Relaxed structures: NbCo9Al2

One point defect at a time was put into NbCo9Al2: Nb-on-Al antisite; N interstitial. The perfect cell has 48 atoms. Its lattice was held, and the atoms relaxed.

A neutral Nb-on-Al antisite in NbCo9Al2 (P4/mmm), 48-atom cell, spin-polarized, relaxed in PBEsol:
{"group": "I4mm", "cell": {"a": 7.238, "c": 20.504}, "sites": [["Al", "2a", 0, 0, 0.3294], ["Al", "2a", 0, 0, 0.668], ["Al", "2a", 0, 0, 0.8316], ["Al", "4b", 0, 0.5, 0.1683], ["Al", "4b", 0, 0.5, 0.3337], ["Co", "8c", 0.2463, 0.2463, 0.6687], ["Co", "8c", 0.2491, 0.2491, 0.8321], ["Co", "8c", 0.2493, 0.2493, 0.4993], ["Co", "8d", 0, 0.2473, 0.412], ["Co", "8d", 0, 0.2488, 0.9127], ["Co", "8d", 0, 0.2508, 0.7508], ["Co", "8d", 0, 0.2513, 0.5866], ["Co", "8d", 0, 0.2524, 0.0856], ["Co", "8d", 0, 0.2561, 0.2522], ["Nb", "2a", 0, 0, 0.0004], ["Nb", "2a", 0, 0, 0.1699], ["Nb", "2a", 0, 0, 0.5005], ["Nb", "4b", 0, 0.5, 0.498]]}

A neutral N interstitial in NbCo9Al2 (P4/mmm), 48-atom cell, spin-polarized, relaxed in PBEsol:
{"group": "I4mm", "cell": {"a": 7.238, "c": 20.504}, "sites": [["Al", "8c", 0.2488, 0.2488, 0.0798], ["Al", "8c", 0.2495, 0.2495, 0.9177], ["Co", "2a", 0, 0, 0.0816], ["Co", "2a", 0, 0, 0.2442], ["Co", "2a", 0, 0, 0.4223], ["Co", "2a", 0, 0, 0.5782], ["Co", "2a", 0, 0, 0.7484], ["Co", "2a", 0, 0, 0.9157], ["Co", "4b", 0, 0.5, 0.0796], ["Co", "4b", 0, 0.5, 0.248], ["Co", "4b", 0, 0.5, 0.419], ["Co", "8d", 0, 0.246, 0.9987], ["Co", "8d", 0, 0.2489, 0.6596], ["Co", "8d", 0, 0.2515, 0.8354], ["Co", "8d", 0, 0.2525, 0.1607], ["Co", "8d", 0, 0.2542, 0.4997], ["Co", "8d", 0, 0.2545, 0.3346], ["N", "2a", 0, 0, 0.3329], ["Nb", "8c", 0.2443, 0.2443, 0.746]]}
